KAgH3 (I4/mmm)

KAgH3 was built from KAuH3 (I4/mmm; itself a constructed crystal) by replacing Au by Ag.

How was it computed?
Structure relaxed by r2SCAN in the program VASP. Also run on that structure: G0W0@r2SCAN (VASP). Relaxed separately: PBEsol (VASP).

Computing times, on virtual CPUs of a shared Intel Xeon server
Method | k-points | One run
r2SCAN (VASP) | 6×6×6 | not given
r2SCAN (GPAW) | 6×6×6 | 3.1 min on 2 CPUs
PBEsol (VASP) | 6×6×6 | not given
SCAN (GPAW) | 6×6×6 | 8.2 min on 2 CPUs
MS1 (VASP) | 6×6×6 | not given
HSEsol (VASP) | 3×3×3 | not given
G0W0@r2SCAN (VASP) | 4×4×4 | not given
evGW0@r2SCAN (VASP) | 4×4×4 | not given
RPA@r2SCAN (VASP) | n/a | not given
One run is the wall time to compute the 10-atom cell from scratch, at fixed geometry with those k-points, plus any analysis of its bands, orbitals and charges, which differs between methods. Semilocal runs correct the energies, forces and stresses of HSEsol (VASP) for a coarse k-mesh, and a single run's time leaves them out. The RPA's time for a cell covers about twenty starts of its program, on the primitive cell and several k-meshes, which count as one run.

The G0W0@r2SCAN k-mesh misses a band edge, which was reached by a step of 0.24 eV along the r2SCAN bands.

Where are the atoms?
data_KAgH3
_symmetry_space_group_name_H-M 'I4/mmm'
_symmetry_Int_Tables_number 139
_cell_length_a 5.591
_cell_length_b 5.591
_cell_length_c 8.666
_cell_angle_alpha 90
_cell_angle_beta 90
_cell_angle_gamma 90
loop_
_atom_site_label
_atom_site_fract_x
_atom_site_fract_y
_atom_site_fract_z
H1 0 0 0.1992
H2 0.2853 0.2853 0
K1 0 0.5 0.25
Ag1 0 0 0
Ag2 0 0 0.5

What is known of its stability?
At 0 K, PBEsol finds no imaginary vibration at the zone centre. The RPA's numerical error is about 5 meV per atom in a crystal with a clear gap and 15 in one without, or at times three times that, so it doesn't resolve smaller differences. In RPA@r2SCAN (VASP), at the r2SCAN geometry, this crystal's formation energy from the elements is 0.074 eV/atom.

What does the calculation predict?
Property | Method and value
Band gap (eV) | r2SCAN gives 0.39, G0W0@r2SCAN gives 0.98, PBEsol gives 0.00
Formation energy (eV/atom) | r2SCAN gives −0.039, PBEsol gives −0.047
Volume per atom (Å³) | r2SCAN gives 13.54, PBEsol gives 12.55
Bulk modulus (GPa) | r2SCAN gives 21, PBEsol gives 19
Harmonic-mean electron mass (m_e) | r2SCAN gives 0.155
Harmonic-mean hole mass (m_e) | r2SCAN gives 0.20

In r2SCAN the gap is indirect; the valence edge is mainly Ag d and H s; the conduction edge is mainly Ag d and H s. The self-consistent evGW0@r2SCAN in the program VASP gives a band gap of 1.07 eV. Local-orbital vdW-DF2 in the program SIESTA disagrees on the volume per atom, giving 15.46 Å³.